Relaxed structures from a DFT study of the etch step *Ti + *F → TiF(g) (the Ti is an adatom, and takes F from the terrace) on Ti(0001) with 0.8 F per nm² on its terrace

They can include metastable forms and reference structures, such as a clean host or a free molecule. Learned potentials proposed many of the starting structures, and made any amorphous part.

A slab (FTi65, net moment 6.5 μB), relaxed in r2SCAN+rVV10 with the first 32 atoms held:
66
Lattice="11.7103 0 0 -5.8552 10.1414 0 0 0 22.5" pbc="T T F"
Ti 0 1.69 6
Ti 2.928 1.69 6
Ti 5.855 1.69 6
Ti 8.783 1.69 6
Ti -1.464 4.226 6
Ti 1.464 4.226 6
Ti 4.391 4.226 6
Ti 7.319 4.226 6
Ti -2.928 6.761 6
Ti 0 6.761 6
Ti 2.928 6.761 6
Ti 5.855 6.761 6
Ti -4.391 9.296 6
Ti -1.464 9.296 6
Ti 1.464 9.296 6
Ti 4.391 9.296 6
Ti 1.464 0.845 8.313
Ti 4.391 0.845 8.313
Ti 7.319 0.845 8.313
Ti 10.246 0.845 8.313
Ti 0 3.381 8.313
Ti 2.928 3.381 8.313
Ti 5.855 3.381 8.313
Ti 8.783 3.381 8.313
Ti -1.464 5.916 8.313
Ti 1.464 5.916 8.313
Ti 4.391 5.916 8.313
Ti 7.319 5.916 8.313
Ti -2.928 8.451 8.313
Ti 0 8.451 8.313
Ti 2.928 8.451 8.313
Ti 5.855 8.451 8.313
Ti 1.454 4.101 10.623
Ti -0.1 6.83 10.644
Ti 3.048 6.797 10.654
Ti -0.034 1.693 10.812
Ti 2.954 1.679 10.779
Ti 5.851 1.708 10.774
Ti 8.796 1.678 10.752
Ti 7.303 4.239 10.805
Ti -1.392 4.268 10.767
Ti 4.35 4.259 10.808
Ti -2.952 6.723 10.806
Ti 5.86 6.713 10.823
Ti 1.465 9.224 10.795
Ti -4.378 9.306 10.764
Ti -1.425 9.315 10.805
Ti 4.362 9.333 10.77
Ti 1.46 5.9 12.566
Ti 7.316 0.816 12.94
Ti 8.849 3.381 12.909
Ti 5.837 8.48 12.92
Ti 10.225 0.839 13.005
Ti 1.466 0.865 12.98
Ti 4.402 0.858 12.991
Ti 2.836 3.436 12.978
Ti 5.823 3.393 13.009
Ti 0.052 3.459 13.028
Ti -1.374 5.929 13.024
Ti 2.91 8.339 13.023
Ti -2.914 8.438 12.965
Ti 4.312 5.896 13.098
Ti 7.319 5.91 13.054
Ti 0.049 8.361 13.051
F 5.857 5.071 14.251
Ti 1.463 5.897 14.869

A slab (FTi65, net moment 6.2 μB), relaxed in r2SCAN+rVV10 with the first 32 atoms held:
66
Lattice="11.7103 0 0 -5.8552 10.1414 0 0 0 22.5" pbc="T T F"
Ti 0 1.69 6
Ti 2.928 1.69 6
Ti 5.855 1.69 6
Ti 8.783 1.69 6
Ti -1.464 4.226 6
Ti 1.464 4.226 6
Ti 4.391 4.226 6
Ti 7.319 4.226 6
Ti -2.928 6.761 6
Ti 0 6.761 6
Ti 2.928 6.761 6
Ti 5.855 6.761 6
Ti -4.391 9.296 6
Ti -1.464 9.296 6
Ti 1.464 9.296 6
Ti 4.391 9.296 6
Ti 1.464 0.845 8.313
Ti 4.391 0.845 8.313
Ti 7.319 0.845 8.313
Ti 10.246 0.845 8.313
Ti 0 3.381 8.313
Ti 2.928 3.381 8.313
Ti 5.855 3.381 8.313
Ti 8.783 3.381 8.313
Ti -1.464 5.916 8.313
Ti 1.464 5.916 8.313
Ti 4.391 5.916 8.313
Ti 7.319 5.916 8.313
Ti -2.928 8.451 8.313
Ti 0 8.451 8.313
Ti 2.928 8.451 8.313
Ti 5.855 8.451 8.313
Ti 1.466 4.101 10.642
Ti -0.115 6.823 10.649
Ti 3.012 6.835 10.65
Ti -0.05 1.707 10.805
Ti 2.971 1.69 10.781
Ti 5.834 1.699 10.762
Ti 8.806 1.695 10.771
Ti 4.34 4.243 10.77
Ti 7.308 4.23 10.785
Ti -1.403 4.276 10.797
Ti -2.933 6.723 10.801
Ti 5.862 6.758 10.817
Ti 1.495 9.219 10.804
Ti -4.409 9.279 10.79
Ti -1.431 9.331 10.811
Ti 4.379 9.323 10.79
Ti 1.444 5.913 12.571
Ti 7.285 0.837 12.904
Ti 1.483 0.886 12.926
Ti 4.401 0.855 13.016
Ti 5.818 3.403 12.969
Ti 8.828 3.399 12.956
Ti 0.048 3.459 13.037
Ti 2.867 3.451 13.02
Ti 4.288 5.88 12.987
Ti 7.314 5.92 13.007
Ti -2.912 8.432 12.971
Ti 0.073 8.359 13.036
Ti 10.238 0.825 13.054
Ti -1.369 5.94 13.056
Ti 2.937 8.345 13.127
Ti 5.805 8.463 13.054
F 4.357 9.321 14.333
Ti 1.48 5.872 14.874

A slab (FTi65, net moment 6.6 μB), relaxed in r2SCAN+rVV10 with the first 32 atoms held:
66
Lattice="11.7103 0 0 -5.8552 10.1414 0 0 0 22.5" pbc="T T F"
Ti 0 1.69 6
Ti 2.928 1.69 6
Ti 5.855 1.69 6
Ti 8.783 1.69 6
Ti -1.464 4.226 6
Ti 1.464 4.226 6
Ti 4.391 4.226 6
Ti 7.319 4.226 6
Ti -2.928 6.761 6
Ti 0 6.761 6
Ti 2.928 6.761 6
Ti 5.855 6.761 6
Ti -4.391 9.296 6
Ti -1.464 9.296 6
Ti 1.464 9.296 6
Ti 4.391 9.296 6
Ti 1.464 0.845 8.313
Ti 4.391 0.845 8.313
Ti 7.319 0.845 8.313
Ti 10.246 0.845 8.313
Ti 0 3.381 8.313
Ti 2.928 3.381 8.313
Ti 5.855 3.381 8.313
Ti 8.783 3.381 8.313
Ti -1.464 5.916 8.313
Ti 1.464 5.916 8.313
Ti 4.391 5.916 8.313
Ti 7.319 5.916 8.313
Ti -2.928 8.451 8.313
Ti 0 8.451 8.313
Ti 2.928 8.451 8.313
Ti 5.855 8.451 8.313
Ti 1.354 4.281 10.646
Ti 4.489 4.295 10.622
Ti 2.952 1.569 10.659
Ti 0.064 1.727 10.798
Ti 5.805 1.711 10.809
Ti 8.763 1.689 10.772
Ti -1.464 4.182 10.806
Ti 7.341 4.214 10.78
Ti -2.932 6.747 10.765
Ti 2.922 6.679 10.764
Ti 0.015 6.803 10.803
Ti 5.838 6.792 10.81
Ti -4.443 9.308 10.775
Ti -1.422 9.317 10.824
Ti 1.443 9.306 10.808
Ti 4.406 9.288 10.753
Ti 2.933 3.392 12.572
Ti 10.264 0.861 12.932
Ti 2.96 8.391 12.911
Ti -2.962 8.453 12.922
Ti 1.55 0.917 13.033
Ti 7.292 0.866 13.009
Ti 5.758 3.437 12.977
Ti 8.772 3.365 12.994
Ti 1.494 5.836 13.018
Ti 4.35 5.837 13.02
Ti -1.45 5.911 12.964
Ti 7.299 5.91 12.982
Ti 5.85 8.474 13.009
Ti 4.368 0.926 13.097
Ti 0.099 3.386 13.052
Ti -0.001 8.454 13.054
F -0.001 10.139 14.25
Ti 2.945 3.435 14.877

A slab (FTi65, net moment 6.5 μB), relaxed in r2SCAN+rVV10 with the first 32 atoms held:
66
Lattice="11.7103 0 0 -5.8552 10.1414 0 0 0 22.5" pbc="T T F"
Ti 0 1.69 6
Ti 2.928 1.69 6
Ti 5.855 1.69 6
Ti 8.783 1.69 6
Ti -1.464 4.226 6
Ti 1.464 4.226 6
Ti 4.391 4.226 6
Ti 7.319 4.226 6
Ti -2.928 6.761 6
Ti 0 6.761 6
Ti 2.928 6.761 6
Ti 5.855 6.761 6
Ti -4.391 9.296 6
Ti -1.464 9.296 6
Ti 1.464 9.296 6
Ti 4.391 9.296 6
Ti 1.464 0.845 8.313
Ti 4.391 0.845 8.313
Ti 7.319 0.845 8.313
Ti 10.246 0.845 8.313
Ti 0 3.381 8.313
Ti 2.928 3.381 8.313
Ti 5.855 3.381 8.313
Ti 8.783 3.381 8.313
Ti -1.464 5.916 8.313
Ti 1.464 5.916 8.313
Ti 4.391 5.916 8.313
Ti 7.319 5.916 8.313
Ti -2.928 8.451 8.313
Ti 0 8.451 8.313
Ti 2.928 8.451 8.313
Ti 5.855 8.451 8.313
Ti 1.354 4.278 10.646
Ti 4.492 4.297 10.624
Ti 2.956 1.569 10.658
Ti 0.063 1.727 10.798
Ti 5.805 1.712 10.811
Ti 8.764 1.686 10.774
Ti -1.461 4.183 10.806
Ti 7.34 4.211 10.78
Ti -2.929 6.744 10.764
Ti 2.926 6.682 10.765
Ti 0.02 6.803 10.805
Ti 5.84 6.789 10.812
Ti -4.439 9.307 10.772
Ti -1.418 9.319 10.822
Ti 1.446 9.305 10.807
Ti 4.408 9.288 10.754
Ti 2.938 3.392 12.571
Ti 10.269 0.863 12.938
Ti 2.96 8.394 12.913
Ti -2.96 8.453 12.918
Ti 1.551 0.919 13.029
Ti 7.292 0.869 13.011
Ti 5.759 3.436 12.98
Ti 8.777 3.366 12.991
Ti 1.499 5.834 13.023
Ti 4.35 5.835 13.024
Ti -1.445 5.911 12.967
Ti 7.303 5.905 12.984
Ti 5.852 8.473 13.006
Ti 4.367 0.923 13.098
Ti 0.102 3.387 13.055
Ti 0.005 8.456 13.055
F 5.857 0 14.253
Ti 2.949 3.433 14.874

A slab (FTi65, net moment 5.3 μB), relaxed in r2SCAN+rVV10 with the first 32 atoms held:
66
Lattice="11.7103 0 0 -5.8552 10.1414 0 0 0 22.5" pbc="T T F"
Ti 0 1.69 6
Ti 2.928 1.69 6
Ti 5.855 1.69 6
Ti 8.783 1.69 6
Ti -1.464 4.226 6
Ti 1.464 4.226 6
Ti 4.391 4.226 6
Ti 7.319 4.226 6
Ti -2.928 6.761 6
Ti 0 6.761 6
Ti 2.928 6.761 6
Ti 5.855 6.761 6
Ti -4.391 9.296 6
Ti -1.464 9.296 6
Ti 1.464 9.296 6
Ti 4.391 9.296 6
Ti 1.464 0.845 8.313
Ti 4.391 0.845 8.313
Ti 7.319 0.845 8.313
Ti 10.246 0.845 8.313
Ti 0 3.381 8.313
Ti 2.928 3.381 8.313
Ti 5.855 3.381 8.313
Ti 8.783 3.381 8.313
Ti -1.464 5.916 8.313
Ti 1.464 5.916 8.313
Ti 4.391 5.916 8.313
Ti 7.319 5.916 8.313
Ti -2.928 8.451 8.313
Ti 0 8.451 8.313
Ti 2.928 8.451 8.313
Ti 5.855 8.451 8.313
Ti 4.37 4.086 10.631
Ti 2.796 6.812 10.631
Ti 5.993 6.841 10.622
Ti -0.012 1.648 10.742
Ti -1.507 4.237 10.743
Ti 2.885 1.73 10.803
Ti 5.899 1.704 10.803
Ti 8.784 1.691 10.782
Ti 1.522 4.259 10.839
Ti 7.232 4.271 10.782
Ti -2.897 6.745 10.803
Ti 0.014 6.703 10.804
Ti 4.388 9.198 10.782
Ti -4.39 9.33 10.804
Ti -1.456 9.3 10.785
Ti 1.498 9.328 10.803
Ti 4.46 5.955 12.491
Ti -0.064 3.344 12.884
Ti 7.327 0.85 13.016
Ti 10.226 0.77 12.953
Ti 1.457 0.888 12.989
Ti 4.384 0.885 12.967
Ti 8.708 3.4 12.954
Ti 5.771 3.488 13.034
Ti -1.43 5.889 12.989
Ti 7.261 5.931 13.028
Ti 2.978 8.325 13.034
Ti 0.031 8.426 12.967
Ti 5.84 8.393 13.028
Ti -2.929 8.45 12.99
Ti 2.988 3.494 13.137
Ti 1.591 5.91 13.139
F 2.404 4.768 14.786
Ti 4.166 5.782 14.771

A slab (FTi65, net moment 4.4 μB), relaxed in r2SCAN+rVV10 with the first 32 atoms held:
66
Lattice="11.7103 0 0 -5.8552 10.1414 0 0 0 22.5" pbc="T T F"
Ti 0 1.69 6
Ti 2.928 1.69 6
Ti 5.855 1.69 6
Ti 8.783 1.69 6
Ti -1.464 4.226 6
Ti 1.464 4.226 6
Ti 4.391 4.226 6
Ti 7.319 4.226 6
Ti -2.928 6.761 6
Ti 0 6.761 6
Ti 2.928 6.761 6
Ti 5.855 6.761 6
Ti -4.391 9.296 6
Ti -1.464 9.296 6
Ti 1.464 9.296 6
Ti 4.391 9.296 6
Ti 1.464 0.845 8.313
Ti 4.391 0.845 8.313
Ti 7.319 0.845 8.313
Ti 10.246 0.845 8.313
Ti 0 3.381 8.313
Ti 2.928 3.381 8.313
Ti 5.855 3.381 8.313
Ti 8.783 3.381 8.313
Ti -1.464 5.916 8.313
Ti 1.464 5.916 8.313
Ti 4.391 5.916 8.313
Ti 7.319 5.916 8.313
Ti -2.928 8.451 8.313
Ti 0 8.451 8.313
Ti 2.928 8.451 8.313
Ti 5.855 8.451 8.313
Ti 2.83 6.857 10.618
Ti 4.368 4.088 10.653
Ti 5.96 6.82 10.658
Ti -0.019 1.683 10.752
Ti 5.913 1.666 10.764
Ti 8.771 1.686 10.776
Ti 2.904 1.763 10.835
Ti -1.445 4.247 10.767
Ti 1.577 4.243 10.815
Ti 7.259 4.278 10.768
Ti -2.923 6.726 10.818
Ti -0.028 6.725 10.769
Ti 4.398 9.239 10.795
Ti -4.4 9.325 10.8
Ti -1.489 9.295 10.78
Ti 1.494 9.318 10.806
Ti 4.358 5.892 12.558
Ti 4.4 0.872 12.944
Ti 0.051 3.392 12.929
Ti 5.809 3.417 12.946
Ti 8.758 3.404 12.932
Ti 0.013 8.437 12.95
Ti 7.336 0.843 13.02
Ti 10.242 0.811 12.965
Ti 1.457 0.87 12.978
Ti -1.459 5.908 13.014
Ti 1.545 5.953 12.953
Ti -2.956 8.431 12.995
Ti 2.975 8.363 13.047
Ti 5.818 8.366 13.038
Ti 7.224 5.904 13.055
Ti 2.986 3.477 13.36
Ti 4.25 5.728 14.846
F 3.339 4.057 15.258
